Relaxed structures: amorphous Hf0.8Zr0.2O1.22N0.52 on 4H-SiC

The learned potential PET-MAD made the insulator by melting and quenching. DFT then relaxed each cell, the stacks only partly.

A periodic stack with two interfaces, and hydrogen caps where the channel is cut (C120H24Hf28N22O49Si120Zr7), relaxed in r2SCAN:
370
Lattice="9.2284 5.328 0 -9.2284 5.328 0 0 0 43.7535" pbc="T T T"
Si -3.091 5.299 0.011
Si -4.615 7.972 0.023
Si -0.011 10.613 0.028
Si -6.192 5.332 0.067
C -0.006 1.748 0.625
C 3.065 1.785 0.614
C -4.642 4.415 0.625
C -1.534 4.415 0.608
C 1.518 4.443 0.608
C 4.589 4.423 0.611
C 7.649 4.418 0.574
C -3.082 7.09 0.623
C -0.012 7.114 0.604
C 3.071 7.072 0.589
C 6.129 7.085 0.599
C 1.521 9.752 0.671
Si 0.001 1.774 2.508
Si 3.073 1.78 2.512
Si -4.617 4.431 2.516
Si -1.531 4.434 2.499
Si 1.533 4.441 2.5
Si 4.609 4.438 2.511
Si 7.681 4.433 2.495
Si -3.073 7.102 2.51
Si -0.003 7.106 2.499
Si 3.075 7.095 2.501
Si 6.148 7.101 2.506
Si 1.533 9.763 2.531
C -1.538 0.888 3.142
C 1.538 0.888 3.142
C -6.152 3.552 3.142
C -3.076 3.552 3.142
C 0 3.552 3.142
C 3.076 3.552 3.142
C 6.152 3.552 3.142
C -4.614 6.216 3.142
C -1.538 6.216 3.142
C 1.538 6.216 3.142
C 4.614 6.216 3.142
C 0 8.88 3.142
Si -1.538 0.888 5.036
Si 1.538 0.888 5.036
Si -6.152 3.552 5.036
Si -3.076 3.552 5.036
Si 0 3.552 5.036
Si 3.076 3.552 5.036
Si 6.152 3.552 5.036
Si -4.614 6.216 5.036
Si -1.538 6.216 5.036
Si 1.538 6.216 5.036
Si 4.614 6.216 5.036
Si 0 8.88 5.036
C -3.076 1.776 5.666
C 0 1.776 5.666
C 3.076 1.776 5.666
C -7.69 4.44 5.666
C -4.614 4.44 5.666
C -1.538 4.44 5.666
C 1.538 4.44 5.666
C 4.614 4.44 5.666
C 7.69 4.44 5.666
C -3.076 7.104 5.666
C 0 7.104 5.666
C 3.076 7.104 5.666
Si -3.076 1.776 7.554
Si 0 1.776 7.554
Si 3.076 1.776 7.554
Si -7.69 4.44 7.554
Si -4.614 4.44 7.554
Si -1.538 4.44 7.554
Si 1.538 4.44 7.554
Si 4.614 4.44 7.554
Si 7.69 4.44 7.554
Si -3.076 7.104 7.554
Si 0 7.104 7.554
Si 3.076 7.104 7.554
C 0 0 8.178
C -4.614 2.664 8.178
C -1.538 2.664 8.178
C 1.538 2.664 8.178
C 4.614 2.664 8.178
C -6.152 5.328 8.178
C -3.076 5.328 8.178
C 0 5.328 8.178
C 3.076 5.328 8.178
C 6.152 5.328 8.178
C -1.538 7.992 8.178
C 1.538 7.992 8.178
Si 0 0 10.071
Si -4.614 2.664 10.071
Si -1.538 2.664 10.071
Si 1.538 2.664 10.071
Si 4.614 2.664 10.071
Si -6.152 5.328 10.071
Si -3.076 5.328 10.071
Si 0 5.328 10.071
Si 3.076 5.328 10.071
Si 6.152 5.328 10.071
Si -1.538 7.992 10.071
Si 1.538 7.992 10.071
C -3.076 1.776 10.702
C 0 1.776 10.702
C 3.076 1.776 10.702
C -7.69 4.44 10.702
C -4.614 4.44 10.702
C -1.538 4.44 10.702
C 1.538 4.44 10.702
C 4.614 4.44 10.702
C 7.69 4.44 10.702
C -3.076 7.104 10.702
C 0 7.104 10.702
C 3.076 7.104 10.702
H -3.076 1.776 11.772
H 0 1.776 11.772
H 3.076 1.776 11.772
H -7.69 4.44 11.772
H -4.614 4.44 11.772
H -1.538 4.44 11.772
H 1.538 4.44 11.772
H 4.614 4.44 11.772
H 7.69 4.44 11.772
H -3.076 7.104 11.772
H 0 7.104 11.772
H 3.076 7.104 11.772
H -3.076 1.776 15.632
H 0 1.776 15.632
H 3.076 1.776 15.632
H -7.69 4.44 15.632
H -4.614 4.44 15.632
H -1.538 4.44 15.632
H 1.538 4.44 15.632
H 4.614 4.44 15.632
H 7.69 4.44 15.632
H -3.076 7.104 15.632
H 0 7.104 15.632
H 3.076 7.104 15.632
C -3.076 1.776 16.702
C 0 1.776 16.702
C 3.076 1.776 16.702
C -7.69 4.44 16.702
C -4.614 4.44 16.702
C -1.538 4.44 16.702
C 1.538 4.44 16.702
C 4.614 4.44 16.702
C 7.69 4.44 16.702
C -3.076 7.104 16.702
C 0 7.104 16.702
C 3.076 7.104 16.702
Si 0 0 17.333
Si -4.614 2.664 17.333
Si -1.538 2.664 17.333
Si 1.538 2.664 17.333
Si 4.614 2.664 17.333
Si -6.152 5.328 17.333
Si -3.076 5.328 17.333
Si 0 5.328 17.333
Si 3.076 5.328 17.333
Si 6.152 5.328 17.333
Si -1.538 7.992 17.333
Si 1.538 7.992 17.333
C 0 0 19.227
C -4.614 2.664 19.227
C -1.538 2.664 19.227
C 1.538 2.664 19.227
C 4.614 2.664 19.227
C -6.152 5.328 19.227
C -3.076 5.328 19.227
C 0 5.328 19.227
C 3.076 5.328 19.227
C 6.152 5.328 19.227
C -1.538 7.992 19.227
C 1.538 7.992 19.227
Si -3.076 1.776 19.85
Si 0 1.776 19.85
Si 3.076 1.776 19.85
Si -7.69 4.44 19.85
Si -4.614 4.44 19.85
Si -1.538 4.44 19.85
Si 1.538 4.44 19.85
Si 4.614 4.44 19.85
Si 7.69 4.44 19.85
Si -3.076 7.104 19.85
Si 0 7.104 19.85
Si 3.076 7.104 19.85
C -3.076 1.776 21.738
C 0 1.776 21.738
C 3.076 1.776 21.738
C -7.69 4.44 21.738
C -4.614 4.44 21.738
C -1.538 4.44 21.738
C 1.538 4.44 21.738
C 4.614 4.44 21.738
C 7.69 4.44 21.738
C -3.076 7.104 21.738
C 0 7.104 21.738
C 3.076 7.104 21.738
Si -1.538 0.888 22.369
Si 1.538 0.888 22.369
Si -6.152 3.552 22.369
Si -3.076 3.552 22.369
Si 0 3.552 22.369
Si 3.076 3.552 22.369
Si 6.152 3.552 22.369
Si -4.614 6.216 22.369
Si -1.538 6.216 22.369
Si 1.538 6.216 22.369
Si 4.614 6.216 22.369
Si 0 8.88 22.369
C -1.538 0.888 24.262
C 1.538 0.888 24.262
C -6.152 3.552 24.262
C -3.076 3.552 24.262
C 0 3.552 24.262
C 3.076 3.552 24.262
C 6.152 3.552 24.262
C -4.614 6.216 24.262
C -1.538 6.216 24.262
C 1.538 6.216 24.262
C 4.614 6.216 24.262
C 0 8.88 24.262
Si -3.075 1.776 24.892
Si 0.008 1.788 24.88
Si -4.606 4.437 24.897
Si -1.538 4.441 24.879
Si 1.551 4.435 24.899
Si 4.61 4.438 24.92
Si 7.688 4.446 24.884
Si -6.143 7.108 24.902
Si -3.077 7.104 24.911
Si -0.004 7.107 24.891
Si 3.076 7.101 24.909
Si 1.539 9.766 24.885
C -1.526 4.447 26.749
C -3.07 1.786 26.79
C 0.027 1.819 26.751
C -7.687 4.447 26.758
C -4.584 4.438 26.798
C 1.581 4.433 26.787
C 7.685 4.476 26.768
C -6.114 7.11 26.801
C -3.062 7.117 26.845
C -0.007 7.116 26.781
C 3.079 7.108 26.819
C 4.616 4.443 26.854
Si 0.012 0.053 27.356
Si -4.608 2.664 27.408
Si -1.516 2.676 27.382
Si 1.575 2.659 27.424
Si -6.14 5.317 27.394
Si -3.033 5.319 27.439
Si 0.031 5.308 27.36
Si 6.148 5.356 27.418
Si -1.52 8.047 27.399
Si 1.525 8.011 27.401
Si 3.075 5.338 27.513
Si -4.595 7.996 27.488
N -0.015 0.196 29.031
O -1.533 2.769 29.013
N 0.12 5.202 29.048
O 1.434 7.915 29.039
O 1.744 2.541 29.089
O -4.587 2.653 29.087
N -6.142 5.259 29.092
O 6.122 5.421 29.099
O -1.613 8.25 29.062
N -2.975 5.293 29.212
O -4.534 8.014 29.226
N 3.056 5.341 29.284
Hf -1.261 4.339 30.158
Hf 7.809 4.737 30.22
Hf -7.626 5.95 30.212
Hf 1.296 6.38 30.241
Hf -4.7 4.457 30.301
Hf -2.939 7.079 30.378
Zr 3.096 3.631 30.502
Hf 4.827 6.486 30.613
O -0.878 6.327 31.247
O 2.941 6.955 31.434
O 0.314 10.086 31.385
O 2.098 2.11 31.606
O 1.511 4.654 31.637
N 6.723 5.959 31.649
N -3.93 3.067 31.72
N -3.918 5.971 31.695
O -2.126 8.558 31.664
O -0.799 3.204 31.807
O -6.309 4.703 31.796
N 4.303 4.657 32.023
Zr -2.378 2.359 32.837
Hf 0.886 2.941 33.018
Zr 6.171 4.503 33.046
Zr 2.644 5.758 33.113
Hf 1.259 9.626 33.067
Hf -0.984 7.162 33.159
Hf -4.626 4.804 33.269
N 1.047 7.52 33.556
O -0.712 9.795 33.833
O 1.259 0.935 33.939
O -1.115 5.422 33.988
O -2.659 8.018 34.188
O -0.748 2.528 34.284
N 1.897 4.121 34.346
O -6.292 4.217 34.374
N -3.389 3.589 34.494
O 6.453 6.077 34.461
O -4.788 6.308 34.715
O 3.627 6.566 34.67
Zr -0.575 0.615 35.23
Hf -1.682 4.411 35.603
Hf 2.136 7.91 35.574
Hf -6.604 6.006 35.659
Hf 5.304 7.423 35.726
Hf -3.508 7.514 35.94
O 1.096 9.766 35.985
Zr 1.814 3.764 36.307
N 0.991 1.936 36.399
N -2.232 6.113 36.643
O -2.16 2.485 36.716
O 3.745 8.056 36.719
O 3.614 2.474 36.763
O 6.158 3.935 36.802
O 0.827 7.164 36.816
N -0.068 4.335 37.094
O 8.383 5.535 37.275
O -6.322 5.36 37.509
Hf -0.511 6.199 37.925
Zr -0.496 2.282 38.024
Hf 0.986 9.916 38.137
Hf 6.862 4.518 38.557
Hf -6.14 6.999 38.746
O -0.62 8.713 39.001
N 1.144 1.07 39.175
O 5.216 5.741 39.432
O 2.922 3.652 39.542
O 0.91 6.095 39.516
O 1.971 8.833 39.481
O -1.513 1.007 39.618
N -3.467 8.473 39.575
O -1.701 6.148 39.744
O -3.006 3.426 39.77
O -0.085 3.418 39.789
O -5.016 5.931 39.906
Hf 4.568 4.301 40.684
Hf 6.121 7.076 40.727
Hf 1.437 4.47 40.815
Hf -3.424 6.817 40.764
Hf 0.103 7.492 40.795
Hf 0.157 1.506 41.025
Hf -6.12 3.778 41.049
Hf -1.679 4.4 40.964
N -1.578 2.511 41.997
N 1.434 2.737 42
O 3.043 5.154 42.024
N 0.008 5.47 41.962
O -1.551 7.887 42.022
O 4.558 7.944 42.026
N 1.629 8.075 42.02
N -3.089 5.279 42.083
O 5.899 5.355 42.058
O -4.511 8.029 42.104
O -0.002 10.569 42.144
O -6.28 5.318 42.189
Si -1.543 2.62 43.731
Si 1.516 2.667 43.705
Si -0.012 5.35 43.699
Si 3.049 5.292 43.721
Si 6.105 5.31 43.723
Si -1.555 7.964 43.693
Si 1.539 7.995 43.739
Si 4.596 7.97 43.745

A periodic stack with two interfaces, and hydrogen caps where the channel is cut (C120H24Hf28N22O49Si120Zr7), relaxed in r2SCAN:
370
Lattice="9.2284 5.328 0 -9.2284 5.328 0 0 0 44.2814" pbc="T T T"
Si 4.615 2.689 0.009
Si 3.08 5.34 0.02
Si -1.496 8.017 0.043
Si 4.613 7.977 0.01
Si -0.035 0.04 0.097
Si -6.119 5.308 0.101
C -3.069 1.783 0.6
C -0.003 1.808 0.632
C -4.584 4.424 0.633
C 1.55 4.398 0.579
C -7.699 4.46 0.635
C -1.527 4.456 0.585
C 4.622 4.455 0.631
C 7.674 4.451 0.637
C -6.135 7.093 0.617
C -3.057 7.108 0.594
C 0.022 7.094 0.593
C 3.064 7.128 0.62
Si -3.075 1.775 2.498
Si 0.002 1.791 2.512
Si 3.074 1.78 2.511
Si -4.602 4.434 2.524
Si -1.535 4.444 2.489
Si 1.537 4.424 2.483
Si 4.619 4.444 2.509
Si 7.681 4.443 2.523
Si -3.07 7.1 2.503
Si 0.007 7.096 2.497
Si 3.071 7.109 2.509
Si 1.535 9.768 2.525
C -1.538 0.888 3.142
C 1.538 0.888 3.142
C -6.152 3.552 3.142
C -3.076 3.552 3.142
C 0 3.552 3.142
C 3.076 3.552 3.142
C 6.152 3.552 3.142
C -4.614 6.216 3.142
C -1.538 6.216 3.142
C 1.538 6.216 3.142
C 4.614 6.216 3.142
C 0 8.88 3.142
Si -1.538 0.888 5.036
Si 1.538 0.888 5.036
Si -6.152 3.552 5.036
Si -3.076 3.552 5.036
Si 0 3.552 5.036
Si 3.076 3.552 5.036
Si 6.152 3.552 5.036
Si -4.614 6.216 5.036
Si -1.538 6.216 5.036
Si 1.538 6.216 5.036
Si 4.614 6.216 5.036
Si 0 8.88 5.036
C -3.076 1.776 5.666
C 0 1.776 5.666
C 3.076 1.776 5.666
C -7.69 4.44 5.666
C -4.614 4.44 5.666
C -1.538 4.44 5.666
C 1.538 4.44 5.666
C 4.614 4.44 5.666
C 7.69 4.44 5.666
C -3.076 7.104 5.666
C 0 7.104 5.666
C 3.076 7.104 5.666
Si -3.076 1.776 7.554
Si 0 1.776 7.554
Si 3.076 1.776 7.554
Si -7.69 4.44 7.554
Si -4.614 4.44 7.554
Si -1.538 4.44 7.554
Si 1.538 4.44 7.554
Si 4.614 4.44 7.554
Si 7.69 4.44 7.554
Si -3.076 7.104 7.554
Si 0 7.104 7.554
Si 3.076 7.104 7.554
C 0 0 8.178
C -4.614 2.664 8.178
C -1.538 2.664 8.178
C 1.538 2.664 8.178
C 4.614 2.664 8.178
C -6.152 5.328 8.178
C -3.076 5.328 8.178
C 0 5.328 8.178
C 3.076 5.328 8.178
C 6.152 5.328 8.178
C -1.538 7.992 8.178
C 1.538 7.992 8.178
Si 0 0 10.071
Si -4.614 2.664 10.071
Si -1.538 2.664 10.071
Si 1.538 2.664 10.071
Si 4.614 2.664 10.071
Si -6.152 5.328 10.071
Si -3.076 5.328 10.071
Si 0 5.328 10.071
Si 3.076 5.328 10.071
Si 6.152 5.328 10.071
Si -1.538 7.992 10.071
Si 1.538 7.992 10.071
C -3.076 1.776 10.702
C 0 1.776 10.702
C 3.076 1.776 10.702
C -7.69 4.44 10.702
C -4.614 4.44 10.702
C -1.538 4.44 10.702
C 1.538 4.44 10.702
C 4.614 4.44 10.702
C 7.69 4.44 10.702
C -3.076 7.104 10.702
C 0 7.104 10.702
C 3.076 7.104 10.702
H -3.076 1.776 11.772
H 0 1.776 11.772
H 3.076 1.776 11.772
H -7.69 4.44 11.772
H -4.614 4.44 11.772
H -1.538 4.44 11.772
H 1.538 4.44 11.772
H 4.614 4.44 11.772
H 7.69 4.44 11.772
H -3.076 7.104 11.772
H 0 7.104 11.772
H 3.076 7.104 11.772
H -3.076 1.776 15.632
H 0 1.776 15.632
H 3.076 1.776 15.632
H -7.69 4.44 15.632
H -4.614 4.44 15.632
H -1.538 4.44 15.632
H 1.538 4.44 15.632
H 4.614 4.44 15.632
H 7.69 4.44 15.632
H -3.076 7.104 15.632
H 0 7.104 15.632
H 3.076 7.104 15.632
C -3.076 1.776 16.702
C 0 1.776 16.702
C 3.076 1.776 16.702
C -7.69 4.44 16.702
C -4.614 4.44 16.702
C -1.538 4.44 16.702
C 1.538 4.44 16.702
C 4.614 4.44 16.702
C 7.69 4.44 16.702
C -3.076 7.104 16.702
C 0 7.104 16.702
C 3.076 7.104 16.702
Si 0 0 17.333
Si -4.614 2.664 17.333
Si -1.538 2.664 17.333
Si 1.538 2.664 17.333
Si 4.614 2.664 17.333
Si -6.152 5.328 17.333
Si -3.076 5.328 17.333
Si 0 5.328 17.333
Si 3.076 5.328 17.333
Si 6.152 5.328 17.333
Si -1.538 7.992 17.333
Si 1.538 7.992 17.333
C 0 0 19.227
C -4.614 2.664 19.227
C -1.538 2.664 19.227
C 1.538 2.664 19.227
C 4.614 2.664 19.227
C -6.152 5.328 19.227
C -3.076 5.328 19.227
C 0 5.328 19.227
C 3.076 5.328 19.227
C 6.152 5.328 19.227
C -1.538 7.992 19.227
C 1.538 7.992 19.227
Si -3.076 1.776 19.85
Si 0 1.776 19.85
Si 3.076 1.776 19.85
Si -7.69 4.44 19.85
Si -4.614 4.44 19.85
Si -1.538 4.44 19.85
Si 1.538 4.44 19.85
Si 4.614 4.44 19.85
Si 7.69 4.44 19.85
Si -3.076 7.104 19.85
Si 0 7.104 19.85
Si 3.076 7.104 19.85
C -3.076 1.776 21.738
C 0 1.776 21.738
C 3.076 1.776 21.738
C -7.69 4.44 21.738
C -4.614 4.44 21.738
C -1.538 4.44 21.738
C 1.538 4.44 21.738
C 4.614 4.44 21.738
C 7.69 4.44 21.738
C -3.076 7.104 21.738
C 0 7.104 21.738
C 3.076 7.104 21.738
Si -1.538 0.888 22.368
Si 1.538 0.888 22.368
Si -6.152 3.552 22.368
Si -3.076 3.552 22.368
Si 0 3.552 22.368
Si 3.076 3.552 22.368
Si 6.152 3.552 22.368
Si -4.614 6.216 22.368
Si -1.538 6.216 22.368
Si 1.538 6.216 22.368
Si 4.614 6.216 22.368
Si 0 8.88 22.368
C -1.538 0.888 24.262
C 1.538 0.888 24.262
C -6.152 3.552 24.262
C -3.076 3.552 24.262
C 0 3.552 24.262
C 3.076 3.552 24.262
C 6.152 3.552 24.262
C -4.614 6.216 24.262
C -1.538 6.216 24.262
C 1.538 6.216 24.262
C 4.614 6.216 24.262
C 0 8.88 24.262
Si -0.005 1.775 24.903
Si 3.071 1.78 24.868
Si -4.615 4.436 24.883
Si -1.534 4.434 24.882
Si 1.538 4.441 24.905
Si 4.617 4.44 24.897
Si -3.082 7.104 24.887
Si 0.002 7.102 24.911
Si 3.073 7.098 24.917
Si 6.156 7.1 24.915
Si -1.543 9.763 24.89
Si 1.535 9.764 24.894
C -0.016 1.767 26.815
C 3.055 1.789 26.751
C -4.62 4.439 26.769
C -1.528 4.429 26.763
C 1.536 4.434 26.809
C 4.615 4.429 26.797
C -3.102 7.094 26.801
C -0.011 7.091 26.818
C 3.067 7.082 26.807
C 6.165 7.095 26.836
C -1.555 9.744 26.771
C 1.528 9.768 26.772
Si -6.167 5.347 27.323
Si -1.524 2.686 27.437
Si 1.517 2.657 27.408
Si 4.569 2.66 27.367
Si -3.062 5.293 27.363
Si 0.001 5.315 27.427
Si -1.545 7.976 27.392
Si 4.597 7.987 27.426
Si -0.021 10.623 27.401
Si 3.078 5.311 27.45
Si 6.155 5.296 27.472
Si 1.529 7.986 27.505
O -2.928 5.33 29.009
O -6.123 5.456 28.989
O -0.173 10.519 29.018
O 1.55 2.565 29.051
O 4.469 2.603 29.108
N -4.593 2.755 29.138
O -1.542 2.812 29.142
O 3.202 5.134 29.078
O -0.048 5.192 29.063
O -1.692 7.98 29.07
N 6.168 5.255 29.224
N 1.562 8.08 29.176
Hf -6.215 3.636 30.008
Hf -3.103 1.828 30.136
Hf -3.204 6.941 30.156
Hf 2.588 1.664 30.429
Hf -1.286 9.661 30.385
Hf 4.427 4.462 30.454
Hf -0.892 4.409 30.608
O -7.662 5.49 31.202
O -3.073 8.694 31.19
O -4.801 6.153 31.261
O 7.628 6.058 31.35
O 4.724 6.186 31.417
O -2.116 5.836 31.505
O -2.675 3.28 31.758
N 3.089 3.302 31.84
O 0.309 5.717 31.881
O 0.081 3.158 31.974
N 3.231 8.634 32.075
O -0.266 8.585 32.175
Zr -3.994 4.846 32.711
Hf 1.575 9.618 32.762
Hf -1.201 1.885 32.924
Hf 1.48 4.577 33.056
Hf -1.072 6.869 33.065
Hf 4.219 7.151 33.113
O -6.072 5.61 33.553
Hf -5.323 7.573 33.562
O 0.045 0.409 33.706
N -3.255 6.554 33.687
O 6.16 6.593 33.732
N 2.892 5.869 33.912
O -4.441 3.541 34.337
N -0.059 5.552 34.503
O 2.142 3.157 34.556
O -1.26 2.945 34.709
O 4.892 3.645 34.741
O 1.536 8.779 34.782
O -1.057 8.103 35.069
Hf -0.076 10.116 35.427
Hf -2.745 1.71 35.682
Zr -5.894 4.756 35.679
Hf 3.639 5.032 35.683
Hf -3.241 7.378 35.707
N -5.27 6.734 35.824
Hf 0.643 6.935 35.802
Hf -1.025 4.421 36.2
O 7.63 5.622 36.259
Hf 2.114 2.244 36.374
N -7.735 5.635 36.392
O 4.931 6.169 36.536
O -2.713 5.616 36.554
O 2.249 6.166 36.752
O -2.322 3.056 37.118
O 0.652 3.604 37.091
O -5.51 3.647 37.293
O 3.307 3.742 37.335
N -0.349 6.132 37.425
O -3.041 8.149 37.58
Zr 1.447 5.145 38.464
Hf -2.359 6.418 38.62
Hf -3.144 2.79 38.934
Hf 4.794 3.867 38.908
Hf 2.745 8.65 38.987
O 1.44 7.175 39.541
N -3.047 4.618 39.679
O 5.949 5.243 39.785
N 3.156 4.711 39.905
O -3.984 7.516 39.869
O 0.372 4.268 39.963
N 4.315 7.838 39.978
O -1.693 2.219 40.106
N -6.256 4.935 40.143
N -1.395 6.719 40.34
N 0.008 9.839 40.449
Hf 0.16 7.884 41.051
Zr -1.329 4.338 41.226
Zr 7.658 5.757 41.157
Hf -4.686 4.257 41.307
Zr 4.443 6.062 41.316
Zr -7.621 5.692 41.495
Hf 1.805 4.231 41.557
Hf -3.018 7.22 41.655
N 1.635 2.36 42.394
N -3.102 5.311 42.44
N 0.117 5.209 42.456
N 6.125 5.429 42.475
O -1.545 2.747 42.591
N 3.088 5.391 42.608
O 4.569 7.971 42.616
O -1.457 8.072 42.647
O 1.435 8.164 42.6
O -0.117 0.158 42.746
O -6.058 5.158 42.724
O -4.54 8.016 42.662
Si 1.555 2.588 44.163
Si -1.536 2.686 44.241
Si -3.064 5.318 44.228
Si 0.036 5.307 44.18
Si 6.14 5.343 44.21
Si 1.531 8.02 44.24
